Relaxed surfaces of BaCdAuAg3 (P-6m2)

Miller indices refer to the conventional cell with roughly a = 5.9 Å, c = 4.5 Å. A slab's termination, or an adsorbate's site, needn't be the most stable one. Unless it was free, the lattice is the bulk crystal's, which may come from another functional.

A (10-10) slab (9 Ag, 3 Au, 3 Ba and 3 Cd atoms), relaxed in r2SCAN with the first 6 atoms held:
18
Lattice="4.5776 0 0 0 5.9252 0 0 0 29.4837" pbc="T T F"
Cd 0 0 13.031
Ag 2.289 1.492 13.893
Ag 2.289 4.434 13.893
Au 0 2.963 14.742
Ag 2.289 2.963 16.441
Ba 0 0 16.452
Cd 0 2.963 7.991
Ag 2.289 1.509 8.864
Ag 2.289 4.416 8.864
Au 0 0 9.586
Ag 2.289 0 11.325
Ba 0 2.963 11.301
Cd 0 2.963 18.185
Ag 2.289 1.507 19.05
Ag 2.289 4.418 19.05
Au 0 0 19.796
Ag 2.289 0 21.47
Ba 0 2.963 21.656

A (10-10) slab (18 Ag, 6 Au, 6 Ba and 6 Cd atoms), relaxed in r2SCAN with the first 18 atoms held:
36
Lattice="7.4875 0 0 1.8904 7.2449 0 0 0 31.1942" pbc="T T F"
Cd 0 0 13.031
Cd 4.689 3.622 13.031
Ag 4.908 0.899 13.893
Ag 7.269 2.723 13.893
Ag 2.109 4.522 13.893
Ag 4.47 6.346 13.893
Au 2.344 1.811 14.742
Au 7.033 5.434 14.742
Ag 3.744 0 16.441
Ag 0.945 3.622 16.441
Ba 0 0 16.452
Ba 4.689 3.622 16.452
Cd 2.344 1.811 18.163
Cd 7.033 5.434 18.163
Ag 4.924 0.912 19.024
Ag 7.252 2.711 19.024
Ag 2.125 4.534 19.024
Ag 4.454 6.333 19.024
Cd 7.013 5.418 7.954
Ag 4.884 0.849 8.924
Ag 7.278 2.758 8.924
Ag 2.054 4.512 8.924
Ag 4.507 6.346 8.924
Au 0.018 0.014 9.647
Au 4.66 3.6 9.643
Ba 2.342 1.81 11.19
Ba 7.031 5.432 11.266
Ag 6.084 1.808 11.354
Ag 3.286 5.43 11.354
Au 0.001 0.001 19.77
Au 4.686 3.62 19.835
Ag 6.09 1.818 21.486
Ag 3.297 5.433 21.486
Ba 2.53 1.955 21.662
Ba 6.858 5.298 21.65
Cd 0.006 0.005 23.018

A (11-21) slab (30 Ag, 10 Au, 10 Ba and 10 Cd atoms), relaxed in r2SCAN with the first 14 atoms held:
60
Lattice="7.4875 0 0 -0.9082 14.9474 0 0 0 28.2358" pbc="T T F"
Ag 5.362 1.984 12.874
Ag 4.908 9.458 12.874
Ag 3.034 0.676 14.109
Cd 0.454 1.921 14.118
Ba 2.799 4.413 14.118
Ag 6.542 4.421 14.126
Au 5.143 6.904 14.118
Ag 2.58 8.15 14.109
Cd 0 9.395 14.118
Ba 2.344 11.886 14.118
Ag 6.088 11.894 14.126
Au 4.689 14.378 14.118
Ag 0.219 6.824 15.361
Ag -0.235 14.298 15.361
Ag 6.568 14.811 8.325
Cd 1.899 6.982 8.777
Ba 5.032 2.363 8.866
Cd 1.765 14.603 8.935
Ba 4.532 9.621 8.964
Ag 4.694 6.068 9.234
Ag 4.309 13.556 9.217
Ag 1.212 2.192 9.285
Ag 0.855 9.648 9.292
Au -0.246 4.889 9.364
Au -0.725 12.173 9.362
Ag 1.986 12.144 10.344
Ag 2.424 4.665 10.361
Au 2.865 2.175 11.609
Cd 5.075 4.528 11.587
Ba -0.039 7.126 11.598
Cd 4.616 11.966 11.563
Ba -0.484 14.574 11.591
Ag 0.205 3.312 11.689
Ag 3.649 7.078 11.659
Au 2.409 9.671 11.661
Ag -0.248 10.745 11.689
Ag 3.19 14.538 11.654
Ag 1.37 9.244 16.528
Ag 1.838 1.746 16.556
Ba 5.662 1.755 16.633
Au 0.578 4.33 16.57
Ag 5.4 5.41 16.56
Ba 5.195 9.22 16.642
Ag 4.952 12.9 16.603
Cd 2.313 14.146 16.642
Cd 2.752 6.69 16.678
Au 0.111 11.835 16.653
Ag 3.094 4.087 17.865
Ag 2.612 11.503 17.91
Au 2.829 8.755 18.845
Au 3.409 1.466 18.889
Ag 0.66 2.779 18.931
Ag 4.409 6.36 19.03
Ag 0.209 10.147 18.963
Ag 3.862 14.001 18.996
Ba 0.482 6.375 19.348
Cd 5.092 11.498 19.297
Ba 0.073 14.09 19.296
Cd 5.422 3.613 19.49
Ag 5.431 8.784 19.888

A (20-21) slab (30 Ag, 10 Au, 10 Ba and 10 Cd atoms), relaxed in r2SCAN with the first 18 atoms held:
60
Lattice="10.9053 0 0 -3.2194 11.4048 0 0 0 26.9906" pbc="T T F"
Cd 2.233 3.709 11.63
Cd 0.624 9.411 11.63
Ba 7.686 2.17 12.376
Ba 6.076 7.872 12.376
Au 2.233 0.63 13.122
Au 0.624 6.333 13.122
Ag 4.155 2.701 13.5
Ag 3.344 5.572 13.5
Ag 8.808 5.565 13.485
Ag 2.545 8.404 13.5
Ag 1.735 11.275 13.5
Ag 7.198 11.267 13.485
Cd 6.076 4.794 13.868
Cd 4.467 10.496 13.868
Ba 0.624 3.254 14.614
Ba -0.986 8.957 14.614
Au 6.076 1.715 15.36
Au 4.467 7.418 15.36
Ba 7.373 11.31 8.069
Au 2.057 9.799 8.92
Au 3.574 4.09 8.985
Ag 0.978 3.154 9.073
Ag -0.694 9.242 9.054
Ag 7.277 0.618 9.241
Cd 9.109 3 9.228
Ag 6.345 3.321 9.208
Ag 5.472 6.224 9.217
Ag 4.861 8.977 9.239
Cd 7.719 7.914 9.251
Ba 1.894 6.706 9.703
Ba 3.792 1.051 9.934
Au 7.716 5.284 10.78
Au 6.013 10.917 10.974
Ag 0.239 1.594 11.278
Ag -0.527 4.452 11.341
Ag -1.325 7.344 11.343
Ag -2.165 10.177 11.258
Ag 4.991 4.496 11.378
Ag 3.338 10.18 11.352
Ag 3.403 0.973 15.699
Ag 8.009 3.745 15.688
Ag 1.721 6.631 15.705
Ag 7.187 6.689 15.687
Ag 6.382 9.53 15.74
Ag 8.804 0.913 15.75
Cd 0.653 0.192 16.059
Cd -1.362 5.749 16.908
Ba 2.874 10.079 16.91
Ba 4.719 4.376 17.067
Au 10.05 2.808 17.461
Au 8.404 8.541 17.475
Ag 1.863 2.079 17.849
Ag 1.166 4.795 17.794
Ag 0.236 7.892 17.811
Ag 7.265 1.856 17.916
Ag 5.573 7.925 17.9
Ag -0.589 10.59 17.853
Cd 2.885 7.004 18.442
Cd 4.491 1.232 18.62
Ba 6.87 11.175 19.061

A (21-31) slab (36 Ag, 12 Au, 12 Ba and 12 Cd atoms), relaxed in r2SCAN with the first 30 atoms held:
72
Lattice="7.4875 0 0 -0.9821 20.8178 0 0 0 26.5271" pbc="T T F"
Ag 5.378 0.137 11.484
Ba 3.253 5.35 11.482
Ag 6.996 5.355 11.472
Ag 1.143 10.546 11.484
Ag 2.762 15.764 11.472
Ba 6.505 15.758 11.482
Cd 5.597 2.93 12.077
Cd 1.362 13.339 12.077
Ag 3.018 1.723 12.383
Ag 6.27 12.132 12.383
Au 0.454 0.511 12.672
Au 3.707 10.92 12.672
Ag 0.689 3.288 13.27
Ag 2.307 8.507 13.257
Ba 6.051 8.501 13.268
Ag 3.942 13.697 13.27
Ba 1.816 18.91 13.268
Ag 5.56 18.916 13.257
Cd 0.908 6.082 13.863
Cd 4.161 16.491 13.863
Ag 5.816 4.875 14.169
Ag 1.581 15.284 14.169
Au 3.253 3.663 14.458
Au 6.505 14.072 14.458
Ag 1.853 1.25 15.043
Ag 5.106 11.659 15.043
Ba 5.597 1.244 15.053
Ag 3.488 6.44 15.056
Ba 1.362 11.653 15.053
Ag -0.747 16.849 15.056
Ba 4.141 19.324 7.861
Ag 0.096 19.46 8.082
Cd -0.78 16.646 8.161
Ag 2.934 4.285 8.379
Cd 2.959 7.146 8.651
Ag 0.586 5.641 8.943
Ag 3.983 16.096 8.971
Au 5.526 4.418 9.309
Au 1.233 14.884 9.282
Ba 0.417 2.078 9.434
Ba 3.678 12.491 9.553
Ag 4.099 2.067 9.695
Ag 5.694 7.24 9.732
Ag 1.527 17.662 9.697
Ag -0.142 12.555 9.772
Cd 6.281 9.972 10.037
Cd 1.828 20.472 10.188
Ag 3.579 8.977 10.665
Ag -0.795 19.322 10.686
Au 0.842 7.844 10.805
Au 4.062 18.206 10.928
Cd 3.782 9.192 15.71
Ag 1.148 7.987 15.843
Ag 4.384 18.484 15.883
Au 1.829 17.349 16.11
Au 6.015 6.848 16.257
Cd -0.436 19.266 16.398
Ag 0.571 14.763 16.747
Ag 4.577 4.431 16.82
Ag 2.235 20.093 16.802
Ag 6.413 9.633 16.871
Ba 0.849 4.351 17.01
Ba 4.22 15.014 17.038
Cd 6.62 12.386 17.626
Ag 0.936 0.906 17.655
Ag 4.102 11.282 17.657
Au 4.847 20.678 17.721
Cd 3.672 1.918 17.83
Au 1.678 9.92 17.794
Ag 1.82 12.712 18.175
Ag 0.239 7.555 18.412
Ba 3.972 7.56 18.734
